Relaxed structures: amorphous Zn66Ga22In6Si6 oxide

A learned potential made each cell by melting and quenching, and DFT then relaxed it at 0 K.

A cell of the glass, with its volume free (Ga10In2O54Si3Zn30), relaxed in r2SCAN+rVV10:
99
Lattice="10.6125 0 0 0 10.6125 0 0 0 10.6125" pbc="T T T"
Zn 8.901 0.913 0.111
O 3.623 1.428 0.231
Ga 1.213 4.067 0.174
Zn 1.419 0.966 0.386
O 2.25 9.695 0.406
Ga 4.219 3.168 0.616
O 4.983 9.156 0.616
O 3.023 7.161 0.722
O 7.357 0.096 0.873
O 5.872 6.414 1.111
Si 9.242 4.013 1.292
O 8.841 2.45 1.406
O 5.823 3.146 1.44
O 2.697 4.001 1.405
O 0.252 8.166 1.485
O 0.195 4.269 1.747
Zn 3.984 10.524 1.665
Zn 6.215 8.203 1.879
Zn 6.759 1.55 1.998
Ga 2.016 8.201 1.979
Zn 6.396 4.829 2.191
Zn 3.974 6.225 2.152
O 0.804 1.565 2.253
O 8.306 4.897 2.258
Ga 1.76 3.115 2.806
Zn 9.549 1.349 3.037
Zn 9.616 8.217 3.011
O 2.722 9.633 3.005
O 5.231 0.562 3.058
O 7.727 8.265 3.178
O 3.202 2.114 3.403
O 2.528 7.019 3.409
O 5.066 5.476 3.482
Zn 1.375 0.207 3.568
O 7.77 1.119 3.701
O 5.346 8.42 3.748
O 10.154 10.025 3.856
Zn 9.012 5.044 4.048
Zn 6.778 9.964 3.979
Si 4.439 1.455 4.191
O 10.104 6.601 4.275
Zn 6.495 6.93 4.297
Zn 3.577 8.484 4.381
O 9.542 3.147 4.519
O 1.365 3.994 4.461
Zn 1.354 6.002 4.474
O 5.448 2.561 4.822
Zn 7.509 2.579 4.93
O 7.267 5.147 4.903
Zn 5.082 4.418 5.024
O 0.901 1.46 5.101
Si 0.345 2.971 5.319
O 3.848 0.445 5.363
Ga 10.124 9.999 5.704
O 6.526 10.341 5.998
O 1.288 9.499 6.097
Zn 9.865 6.843 6.205
Zn 2.194 0.667 6.335
O 3.675 8.169 6.373
O 1.275 6.487 6.497
O 6.358 7.159 6.456
O 9.166 8.566 6.463
O 4.384 4.999 6.723
Zn 4.758 9.945 6.73
O 7.523 3.031 6.781
Zn 7.367 5.458 6.775
O 0.343 3.273 6.914
Zn 7.281 8.746 6.858
O 9.626 0.504 7.093
Ga 4.684 6.769 7.129
Ga 1.921 8.134 7.127
In 7.267 1.096 7.548
Zn 0.844 4.953 7.611
O 9.342 5.544 7.632
O 2.206 1.18 8.121
Zn 5.129 3.762 8.072
O 5.31 1.88 8.294
Zn 0.216 1.575 8.365
Zn 9.337 9.629 8.445
In 8.485 3.768 8.549
O 7.371 9.785 8.538
O 6.717 4.952 8.568
O 4.4 9.911 8.693
Ga 3.804 1.052 8.985
O 4.48 7.064 8.96
O 1.956 8.202 8.956
O 8.576 1.848 9.074
O 9.805 8.053 9.428
O 1.169 5.386 9.485
Zn 9.808 6.248 9.541
Zn 3.001 5.962 9.747
O 4.207 4.367 9.797
Ga 3.615 8.629 9.946
O 0.799 2.522 10.008
Zn 5.825 5.868 9.959
O 10.47 10.589 9.981
Zn 6.322 9.94 10.09
Ga 0.596 8.872 10.322
O 9.153 4.634 10.38

A cell of the glass, with its volume free (Ga10In4O55Si2Zn30), relaxed in r2SCAN+rVV10:
101
Lattice="10.6715 0 0 0 10.6715 0 0 0 10.6715" pbc="T T T"
O 4.235 6.912 0.132
O 8.757 8.035 0.099
In 10.111 1.895 0.224
Zn 9.867 9.584 0.258
Zn 7.29 1.393 0.378
O 1.005 5.762 0.646
O 3.782 4.18 0.764
Ga 7.076 8.606 0.856
O 5.314 9.658 0.873
O 6.677 4.181 1
O 2.271 8.75 1.052
O 2.832 1.063 1.164
O 0.18 0.141 1.436
O 0.757 3.138 1.411
Zn 5.252 5.469 1.606
Ga 4.198 8.288 1.615
O 8.596 1.907 1.782
Si 0.496 4.691 1.813
Zn 4.685 0.616 1.876
Zn 2.731 2.956 1.882
O 6.057 7.343 1.869
Ga 1.989 10.303 2.136
Zn 1.592 7.173 2.162
Zn 8.037 3.715 2.319
O 9.626 4.987 2.328
O 7.765 9.438 2.442
O 3.427 7.027 2.8
O 10.577 7.82 2.785
O 3.765 9.774 2.921
O 5.896 1.492 3.042
Zn 7.538 0.636 3.121
Zn 10.325 1.067 3.14
O 1.421 5.13 3.083
Zn 6.806 8.076 3.52
O 5.331 5.128 3.649
O 3.252 2.737 3.7
Ga 9.873 6.389 3.684
Zn 9.421 9.09 3.79
O 1.346 10.635 3.9
In 5.262 3.042 4.202
O 7.702 3.607 4.216
O 8.179 6.921 4.23
Ga 4.255 6.53 4.332
O 8.925 0.237 4.352
O 0.052 2.293 4.599
Zn 7.091 5.4 4.606
Zn 4.113 9.549 4.774
O 5.426 7.968 4.893
Zn 9.524 3.789 5.017
Zn 1.683 4.78 4.995
In 2.111 1.623 5.078
O 10.412 5.514 5.262
Zn 1.135 9.318 5.411
O 10.206 8.425 5.452
O 3.298 5.798 5.725
O 3.878 0.561 5.825
Zn 9.456 1.276 5.889
O 2.825 8.66 6.038
O 5.4 3.15 6.275
O 2.027 3.336 6.254
O 6.676 5.572 6.485
Zn 9.643 7.076 6.582
Zn 6.431 7.578 6.627
O 8.964 3.059 6.791
O 1.29 0.143 6.968
Zn 4.824 5.094 6.952
Zn 7.171 3.706 7.053
Zn 5.008 1.505 7.171
Zn 2.912 7.128 7.212
Zn 3.162 10.137 7.321
O 9.459 0.312 7.539
O 8.004 8.311 7.492
O 4.831 7.232 7.726
Ga 2.497 3.512 7.984
O 6.004 0.165 8.082
Si 0.234 0.092 8.229
Zn 10.019 3.637 8.224
O 9.574 6.211 8.313
Zn 7.839 10.226 8.302
O 3.507 2.05 8.615
O 3.865 4.679 8.614
O 6.656 3.333 8.906
O 1.047 4.136 8.867
O 2.026 6.936 8.901
Ga 8.318 7.377 9.085
O 0.322 9.427 9.171
O 3.433 9.961 9.219
O 0.676 1.33 9.252
Zn 0.414 5.929 9.41
Ga 5.415 7.115 9.43
O 7.007 6.108 9.558
O 6.452 8.679 9.66
Ga 5.261 10.267 9.709
Zn 2.039 8.618 9.806
Zn 2.523 0.972 9.936
In 4.855 3.193 9.921
O 8.57 0.299 10.148
O 9.266 3.692 10.063
Ga 7.589 4.424 10.077
Zn 2.886 5.581 10.244
O 5.457 1.326 10.668

A cell of the glass, with its volume free (Ga10In2O54Si3Zn30), relaxed in r2SCAN+rVV10:
99
Lattice="10.6025 0 0 0 10.6025 0 0 0 10.6025" pbc="T T T"
O 7.232 2.345 0.029
O 3.65 4.74 0.062
O 5.063 0.337 0.235
In 9.949 5.914 0.241
Zn 5.051 8.996 0.3
O 10.345 2.518 0.458
Zn 8.516 8.566 0.543
O 2.696 2.291 0.81
Zn 6.705 4.3 0.969
In 2.593 6.366 1.15
O 8.583 10.416 1.241
O 0.973 4.963 1.259
O 8.633 4.544 1.399
O 6.647 8.45 1.399
Zn 6.263 1.295 1.481
Ga 3.844 3.568 1.522
O 3.869 7.942 1.52
O 0.563 0.066 1.812
O 9.557 7.303 1.843
O 5.489 3.08 2.124
Ga 9.655 3.171 2.089
Zn 2.084 1.131 2.342
Si 9.663 0.139 2.396
Zn 5.444 7.216 2.392
O 6.394 5.631 2.502
O 3.257 4.899 2.681
Zn 8.208 6.155 2.727
O 9.293 1.616 3.017
Zn 7.31 9.4 2.983
Zn 2.922 8.795 3.082
O 6.532 0.547 3.202
Ga 1.524 4.446 3.278
O 1.907 7.098 3.306
O 3.281 10.585 3.268
Zn 10.584 7.528 3.542
O 2.068 2.625 3.639
O 10.369 4.017 3.552
O 9.363 9.674 3.64
Zn 5.907 4.269 3.851
Zn 4.789 0.641 4.171
Zn 7.567 1.772 4.281
O 4.317 7.827 4.289
O 7.661 3.665 4.362
O 6.91 8 4.433
O 9.208 6.271 4.462
Ga 3.103 6.353 4.783
Zn 3.559 3.354 4.878
Ga 9.172 4.478 4.959
O 1.962 4.871 5.12
O 4.628 5.166 5.053
O 5.135 2.258 5.205
Si 5.538 8.397 5.224
Zn 1.014 2.383 5.292
O 0.488 8.498 5.256
O 5.56 9.983 5.528
Ga 9.824 9.988 5.469
O 8.419 0.832 5.74
Zn 8.227 7.22 5.85
O 0.417 0.694 6.127
O 10.099 3.577 6.295
O 2.565 2.471 6.546
O 2.495 7.087 6.495
Zn 5.595 5.725 6.642
Si 1.015 7.764 6.62
O 5.41 7.786 6.738
O 8.712 8.945 6.654
Zn 7.221 10.327 6.689
O 7.494 5.715 6.825
Zn 4.418 1.765 6.949
Zn 9.514 1.839 7.01
Zn 2.449 4.294 7.147
O 10.468 6.78 7.247
Zn 1.854 0.308 7.396
O 3.737 0.06 7.546
O 1.203 8.972 7.703
Zn 10.446 4.89 7.759
O 4.096 5.23 7.845
Ga 4.854 9.257 7.898
Zn 9.378 8.322 8.366
O 6.43 10.153 8.379
Zn 3.118 6.77 8.596
O 1.433 4.44 8.749
Zn 7.646 5.739 8.733
O 9.28 1.433 8.809
O 4.712 2.404 8.839
Ga 4.746 4.218 9.257
O 9.219 4.538 9.253
O 4.132 8.298 9.272
Zn 6.279 1.143 9.411
O 1.773 0.21 9.567
Ga 1.361 8.971 9.592
O 8.589 7.138 9.718
O 6.308 4.941 9.804
Ga 8.849 2.844 9.895
O 10.147 9.254 9.905
Zn 3.473 1.066 9.973
O 1.659 7.19 10.008
Zn 10.441 0.568 10.29
Zn 1.459 3.541 10.42

A cell of the glass, with its volume free (Ga9In3O53Si3Zn29), relaxed in r2SCAN+rVV10:
97
Lattice="10.5997 0 0 0 10.5997 0 0 0 10.5997" pbc="T T T"
O 7.258 5.505 0.176
O 1.547 7.992 0.309
Zn 8.566 9.223 0.346
O 5.252 1.195 0.4
Zn 6.1 3.974 0.448
Zn 8.67 2.165 0.737
O 10.106 3.556 0.654
O 9.352 7.587 1.073
O 7.003 9.732 1.302
Si 4.695 1.797 1.808
O 4.854 3.448 1.806
O 0.539 10.337 1.781
O 3.103 1.47 1.85
O 1.871 5.287 1.87
Zn 8.163 6.218 1.907
In 5.622 8.146 1.855
Zn 2.525 10.066 1.931
Zn 2.074 7.193 2.172
Zn 0.299 4.245 2.291
Zn 3.404 4.476 2.531
O 6.207 6.262 2.471
O 3.625 8.429 2.463
Zn 9.965 8.762 2.558
O 8.423 1.745 2.686
Zn 7.112 0.233 2.886
Zn 10.266 1.069 2.944
O 5.44 1.195 3.101
O 9.304 5.048 3.091
O 0.831 2.59 3.46
O 0.787 7.784 3.642
O 8.525 7.809 3.609
Zn 2.571 1.656 3.748
O 6.109 9.194 3.731
Zn 8.369 3.452 3.776
O 2.468 10.323 4.02
O 3.9 5.446 4.146
Ga 5.753 5.518 4.075
Zn 4.248 9.505 4.212
Zn 9.873 6.526 4.31
O 9.99 10.303 4.354
O 6.66 3.977 4.532
Ga 0.997 9.36 4.685
Zn 5.67 2.321 4.784
O 3.738 2.725 4.788
Ga 7.171 8.115 4.818
Ga 0.624 2.889 5.299
O 9.392 2.926 5.39
O 6.352 6.582 5.456
Zn 8.563 0.096 5.593
O 6.773 0.996 5.721
O 1.217 4.587 5.685
Ga 3.032 5.028 5.713
O 9.22 6.301 6.114
O 4.605 9.375 6.123
O 1.487 1.721 6.423
O 7.614 9.087 6.358
Zn 7.333 5.235 6.494
O 1.249 9.154 6.459
Zn 3.383 2.071 6.578
O 2.72 6.577 6.678
Zn 3.071 8.525 6.762
Ga 5.889 10.424 6.894
Zn 10.548 5.324 7.035
Ga 8.875 2.616 7.121
O 3.893 4.014 7.07
O 9.434 0.847 7.271
Zn 0.78 0.201 7.39
O 7.27 3.452 7.436
Zn 8.619 7.702 7.413
O 4.476 1.105 7.803
O 9.896 3.791 8.202
O 7.669 6.187 8.254
Ga 2.255 6.49 8.454
O 6.692 0.124 8.588
Zn 6.287 2.158 8.619
Si 4.147 4.484 8.607
O 4.96 5.835 8.72
O 2.996 8.139 8.744
Zn 8.637 10.471 8.701
O 0.47 6.115 8.823
O 9.074 8.605 9.055
Zn 8.241 4.478 9.246
O 1.126 9.994 9.161
O 2.669 4.847 9.259
O 4.746 3.275 9.491
Ga 6.404 6.638 9.521
In 3.543 1.382 9.697
In 0.796 3.923 9.725
O 1.619 2.025 9.78
Si 2.238 9.035 9.864
Zn 10.375 7.461 10.042
O 7.412 2.881 10.107
O 5.712 8.102 10.325
Zn 5.921 10.055 10.255
O 9.173 0.477 10.487
Zn 0.484 0.65 10.598
O 3.316 10.022 10.579

A cell of the glass, with its volume free (Ga10In2O53Si3Zn29), relaxed in r2SCAN+rVV10:
97
Lattice="10.4986 0 0 0 10.4986 0 0 0 10.4986" pbc="T T T"
Zn 7.541 3.726 0.087
Zn 8.376 0.454 0.151
O 8.928 2.351 0.448
Zn 1.756 4.552 0.584
O 7.836 5.628 0.714
O 5.803 3.361 0.769
Ga 3.487 10.49 0.823
Zn 2.428 7.324 0.89
O 10.407 10.458 0.889
O 8.435 8.439 1.086
O 1.393 2.829 1.235
O 0.559 7.189 1.246
O 3.395 5.468 1.325
Zn 9.667 5.752 1.313
O 6.973 0.359 1.427
O 5.659 7.869 1.624
Ga 10.157 8.788 1.581
Zn 10.265 1.804 1.78
Zn 5.994 1.888 1.921
O 2.856 9.087 1.875
O 3.985 1.2 2.18
Zn 6.799 6.26 2.217
Ga 2.592 2.383 2.5
In 7.153 9.225 2.682
Si 3.834 5.226 2.929
Zn 4.236 8.216 3.039
O 10.173 5.129 3.075
O 9.096 2.589 3.221
O 5.462 5.189 3.167
O 1.333 1.186 3.297
Zn 1.795 9.755 3.419
O 3.186 3.837 3.464
O 0.074 8.795 3.451
O 3.257 6.583 3.647
O 7.989 7.257 3.559
Zn 10.073 6.941 3.835
O 6.03 2.129 3.941
Si 9.534 3.925 3.986
O 5.321 9.442 4.093
O 8.144 10.29 4.107
Zn 4.623 0.769 4.198
Zn 7.852 1.586 4.492
Zn 6.276 3.983 4.505
O 8.27 4.572 4.82
Ga 1.251 1.862 5.022
O 0.308 3.473 4.991
O 2.713 9.03 4.973
Zn 9.67 9.737 4.98
Zn 2.288 7.147 5.255
O 3.078 1.44 5.395
In 7.688 7.076 5.581
O 0.382 6.76 5.652
Zn 4.652 8.6 5.818
O 0.426 0.461 5.934
O 5.643 6.966 5.928
Zn 0.965 4.932 6.108
O 8.449 2.202 6.271
Zn 3.988 2.876 6.392
O 5.708 3.828 6.408
O 8.731 8.699 6.457
Zn 2.224 10.192 6.495
O 2.578 4.141 6.712
Zn 8.583 4.173 6.928
O 3.123 6.865 6.989
Ga 5.852 5.597 7.227
Zn 9.643 1.142 7.329
O 7.673 5.861 7.253
Zn 10.318 7.993 7.293
Zn 6.84 2.295 7.475
O 3.886 9.462 7.453
O 6.367 0.448 7.565
O 10.356 4.746 7.72
O 1.241 9.116 8.036
Zn 7.623 9.498 7.964
O 3.93 1.866 8.115
Ga 3.031 5.258 8.095
Ga 2.787 8.093 8.331
Ga 4.776 0.275 8.429
O 0.637 1.913 8.49
O 7.901 3.387 8.674
O 4.804 5.447 8.711
O 9.083 10.489 8.837
O 9.693 7.073 8.946
Si 0.127 5.763 8.96
O 1.677 6.287 9.01
Ga 2.374 2.18 9.085
O 6.671 8.149 9.075
Zn 9.786 3 9.359
Zn 0.533 10.421 9.481
O 2.82 3.908 9.556
O 2.351 0.589 10.048
Zn 8.073 7.242 10.025
O 3.613 7.858 9.959
O 4.952 10.22 10.204
Zn 4.615 4.373 10.323
O 10.449 4.789 10.272
Ga 5.371 8.381 10.33

A cell of the glass, with its volume free (Ga11In3O55Si2Zn30), relaxed in r2SCAN+rVV10:
101
Lattice="10.7356 0 0 0 10.7356 0 0 0 10.7356" pbc="T T T"
Zn 0.793 1.017 0.03
O 10.037 2.18 0.128
O 8.634 8.44 0.178
Ga 2.644 5.97 0.418
Zn 3.198 2.504 0.523
Zn 0.159 4.013 0.513
O 7.699 5.002 0.6
Zn 8.999 6.509 0.703
O 2.124 4.251 0.94
O 1.265 7.121 0.987
Zn 8.581 1.146 1.116
O 3.503 8.961 1.101
Zn 5.763 4.857 1.262
O 2.014 1.177 1.546
O 4.157 6.038 1.63
O 4.602 3.206 1.706
Zn 5.078 7.832 1.688
Ga 8.286 8.79 1.97
Zn 3.239 10.51 2.073
O 10.101 4.28 2.233
Zn 5.931 1.97 2.257
Zn 8.271 3.896 2.254
O 9.374 7.287 2.439
O 8.887 10.473 2.394
Ga 0.471 7.261 2.62
O 6.642 8.322 2.715
O 7.766 2.04 2.79
O 5.068 0.347 2.859
In 3.095 4.494 2.93
O 6.772 4.798 3.118
Zn 1.284 1.462 3.344
O 1.339 5.858 3.55
O 1.732 3.241 3.931
Ga 0.239 4.314 3.856
O 0.828 8.508 3.931
O 2.829 0.28 4.096
Ga 8.616 0.804 4.091
Si 4.432 0.723 4.312
O 10.44 1.191 4.401
Zn 8.1 5.49 4.442
Zn 5.647 4.008 4.478
O 4.633 2.322 4.643
O 4.075 5.165 4.645
Zn 7.034 8.375 4.599
O 9.552 4.287 4.97
Zn 1.854 7.181 5.006
Zn 9.981 8.766 5.015
O 8.655 7.193 5.115
O 8.333 9.88 5.071
Zn 2.176 9.917 5.628
O 4.938 0.046 5.684
O 8.004 1.443 5.879
O 6.842 4.608 5.923
O 3.12 8.302 5.974
Ga 3.305 5.16 6.296
O 6.236 8.071 6.291
In 0.134 1.099 6.449
O 0.378 9.712 6.394
Zn 4.079 1.781 6.591
O 1.785 6.071 6.582
Zn 7.168 2.889 6.743
Zn 6.196 6.244 6.683
Zn 4.75 9.149 6.744
Zn 9.616 4.167 6.858
Ga 8.08 10.512 6.923
O 2.358 0.826 7.006
Zn 8.69 7.068 7.014
O 3.22 3.507 7.22
O 0.211 2.904 7.405
O 4.55 5.792 7.567
O 10.025 5.859 7.61
O 8.815 8.836 7.746
O 5.599 2.253 7.837
Zn 2.555 7.545 7.818
O 9.503 0.557 8.03
O 6.647 10.31 8.215
Ga 1.707 3.36 8.297
O 8.231 3.606 8.344
Zn 10.624 9.413 8.323
Zn 4.763 3.928 8.406
O 3.597 9.365 8.38
O 7.306 6.472 8.518
Ga 2.761 0.319 8.78
Si 0.216 6.042 8.914
O 0.707 7.614 8.907
O 1.468 4.989 9.101
Ga 6.015 1.032 9.213
Zn 8.975 2.005 9.196
In 7.422 8.557 9.27
Zn 5.028 6.544 9.394
Ga 7.495 4.864 9.494
O 2.199 2.095 9.566
O 3.178 7.026 9.747
O 1.258 10.206 9.688
O 5.592 4.684 9.91
O 4.356 0.653 9.984
O 10.048 5.528 10.19
Zn 4.429 9.374 10.153
O 7.331 1.504 10.396
O 5.776 8.035 10.432
Zn 1.839 8.519 10.524
